Relaxed crystal structures

ZrFeGe2 (Pbam), relaxed in r2SCAN:
{"group": "Pbam", "cell": {"a": 9.366, "b": 10.171, "c": 8.003}, "sites": [["Zr", "4g", 0.1692, 0.1823, 0], ["Zr", "8i", 0.1723, 0.4527, 0.2479], ["Fe", "4e", 0, 0, 0.2462], ["Fe", "8i", 0.0808, 0.7551, 0.2478], ["Ge", "4g", 0.0391, 0.6185, 0], ["Ge", "4g", 0.1302, 0.9007, 0], ["Ge", "4h", 0.0397, 0.6214, 0.5], ["Ge", "4h", 0.1232, 0.9031, 0.5], ["Ge", "8i", 0.1709, 0.1825, 0.3443]]}

ScFeGe2 (Pbam), relaxed in r2SCAN:
{"group": "Pbam", "cell": {"a": 9.292, "b": 10.079, "c": 8.049}, "sites": [["Sc", "4g", 0.1655, 0.18, 0], ["Sc", "8i", 0.1705, 0.4541, 0.2427], ["Fe", "4e", 0, 0, 0.2457], ["Fe", "8i", 0.0822, 0.754, 0.2492], ["Ge", "4g", 0.0407, 0.622, 0], ["Ge", "4g", 0.1327, 0.9002, 0], ["Ge", "4h", 0.0434, 0.623, 0.5], ["Ge", "4h", 0.1275, 0.9065, 0.5], ["Ge", "8i", 0.1675, 0.1825, 0.3449]]}

ZrFeSi2 (Pbam), relaxed in r2SCAN:
{"group": "Pbam", "cell": {"a": 9.07, "b": 9.803, "c": 7.821}, "sites": [["Zr", "4g", 0.17, 0.1799, 0], ["Zr", "8i", 0.173, 0.4529, 0.2475], ["Fe", "4e", 0, 0, 0.2458], ["Fe", "8i", 0.084, 0.7514, 0.2501], ["Si", "4g", 0.0379, 0.6189, 0], ["Si", "4g", 0.1241, 0.8952, 0], ["Si", "4h", 0.0381, 0.6234, 0.5], ["Si", "4h", 0.1101, 0.8988, 0.5], ["Si", "8i", 0.164, 0.1811, 0.3511]]}

MgFeGe2 (Pbam), relaxed in r2SCAN:
{"group": "Pbam", "cell": {"a": 9.256, "b": 9.959, "c": 8.176}, "sites": [["Mg", "4g", 0.1676, 0.1814, 0], ["Mg", "8i", 0.1716, 0.4538, 0.2405], ["Fe", "4e", 0, 0, 0.2447], ["Fe", "8i", 0.0796, 0.751, 0.2491], ["Ge", "4g", 0.0423, 0.6232, 0], ["Ge", "4g", 0.1276, 0.9005, 0], ["Ge", "4h", 0.021, 0.6296, 0.5], ["Ge", "4h", 0.1254, 0.9125, 0.5], ["Ge", "8i", 0.1717, 0.1811, 0.345]]}

ScFeSi2 (Pbam), relaxed in r2SCAN:
{"group": "Pbam", "cell": {"a": 8.977, "b": 9.674, "c": 7.85}, "sites": [["Sc", "4g", 0.1681, 0.1787, 0], ["Sc", "8i", 0.1719, 0.4544, 0.2439], ["Fe", "4e", 0, 0, 0.2454], ["Fe", "8i", 0.0832, 0.7503, 0.2504], ["Si", "4g", 0.0392, 0.6229, 0], ["Si", "4g", 0.1257, 0.8949, 0], ["Si", "4h", 0.0395, 0.629, 0.5], ["Si", "4h", 0.1128, 0.9021, 0.5], ["Si", "8i", 0.1642, 0.1814, 0.3506]]}

TiFeGe2 (Pbam), relaxed in r2SCAN:
{"group": "Pbam", "cell": {"a": 8.987, "b": 9.807, "c": 7.843}, "sites": [["Ti", "4g", 0.1689, 0.1827, 0], ["Ti", "8i", 0.1696, 0.4546, 0.2413], ["Fe", "4e", 0, 0, 0.2447], ["Fe", "8i", 0.0829, 0.7536, 0.2467], ["Ge", "4g", 0.0388, 0.6197, 0], ["Ge", "4g", 0.1375, 0.9036, 0], ["Ge", "4h", 0.0364, 0.6219, 0.5], ["Ge", "4h", 0.1368, 0.9102, 0.5], ["Ge", "8i", 0.1715, 0.1839, 0.3385]]}

TiFeSi2 (Pbam), relaxed in r2SCAN:
{"group": "Pbam", "cell": {"a": 8.588, "b": 9.379, "c": 7.628}, "sites": [["Ti", "4g", 0.1704, 0.1796, 0], ["Ti", "8i", 0.1709, 0.4554, 0.2378], ["Fe", "4e", 0, 0, 0.2451], ["Fe", "8i", 0.0859, 0.7496, 0.2492], ["Si", "4g", 0.0372, 0.6211, 0], ["Si", "4g", 0.1276, 0.8969, 0], ["Si", "4h", 0.0369, 0.6241, 0.5], ["Si", "4h", 0.1255, 0.9049, 0.5], ["Si", "8i", 0.1671, 0.1835, 0.3465]]}

TiFeSi2 (Pbam), no spin, relaxed in r2SCAN:
{"group": "Pbam", "cell": {"a": 8.509, "b": 9.451, "c": 7.542}, "sites": [["Ti", "4g", 0.168, 0.1795, 0], ["Ti", "8i", 0.1747, 0.4509, 0.2385], ["Fe", "4e", 0, 0, 0.2434], ["Fe", "8i", 0.0899, 0.7421, 0.2485], ["Si", "4g", 0.0385, 0.6202, 0], ["Si", "4g", 0.1244, 0.8955, 0], ["Si", "4h", 0.0403, 0.6231, 0.5], ["Si", "4h", 0.1175, 0.9008, 0.5], ["Si", "8i", 0.1609, 0.1808, 0.3449]]}

NbFeGe2 (Pbam), relaxed in r2SCAN:
{"group": "Pbam", "cell": {"a": 9.079, "b": 9.858, "c": 7.879}, "sites": [["Nb", "4g", 0.1713, 0.1827, 0], ["Nb", "8i", 0.1699, 0.455, 0.2448], ["Fe", "4e", 0, 0, 0.248], ["Fe", "8i", 0.0809, 0.7541, 0.2499], ["Ge", "4g", 0.0389, 0.6223, 0], ["Ge", "4g", 0.1293, 0.9008, 0], ["Ge", "4h", 0.0356, 0.622, 0.5], ["Ge", "4h", 0.1319, 0.9061, 0.5], ["Ge", "8i", 0.1723, 0.1833, 0.3409]]}

NbFeGa2 (Pbam), relaxed in r2SCAN:
{"group": "Pbam", "cell": {"a": 8.983, "b": 9.653, "c": 8.202}, "sites": [["Nb", "4g", 0.1643, 0.1741, 0], ["Nb", "8i", 0.1659, 0.4523, 0.234], ["Fe", "4e", 0, 0, 0.2339], ["Fe", "8i", 0.0836, 0.7547, 0.2466], ["Ga", "4g", 0.0409, 0.6215, 0], ["Ga", "4g", 0.1371, 0.892, 0], ["Ga", "4h", 0.0386, 0.6252, 0.5], ["Ga", "4h", 0.1492, 0.9028, 0.5], ["Ga", "8i", 0.1701, 0.1803, 0.335]]}

NbFeAl2 (Pbam), relaxed in r2SCAN:
{"group": "Pbam", "cell": {"a": 8.847, "b": 9.69, "c": 8.306}, "sites": [["Nb", "4g", 0.1702, 0.1796, 0], ["Nb", "8i", 0.1678, 0.4563, 0.2348], ["Fe", "4e", 0, 0, 0.2404], ["Fe", "8i", 0.0856, 0.7558, 0.2423], ["Al", "4g", 0.0377, 0.6234, 0], ["Al", "4g", 0.1258, 0.8981, 0], ["Al", "4h", 0.0425, 0.628, 0.5], ["Al", "4h", 0.1287, 0.9048, 0.5], ["Al", "8i", 0.1674, 0.1839, 0.3355]]}

HfFeSi2 (Pbam), relaxed in r2SCAN:
{"group": "Pbam", "cell": {"a": 8.868, "b": 9.79, "c": 7.737}, "sites": [["Hf", "4g", 0.1665, 0.1792, 0], ["Hf", "8i", 0.1752, 0.4487, 0.2465], ["Fe", "4e", 0, 0, 0.2443], ["Fe", "8i", 0.0888, 0.7427, 0.2499], ["Si", "4g", 0.0391, 0.6175, 0], ["Si", "4g", 0.1228, 0.8933, 0], ["Si", "4h", 0.042, 0.6223, 0.5], ["Si", "4h", 0.1059, 0.8957, 0.5], ["Si", "8i", 0.1586, 0.1778, 0.3489]]}
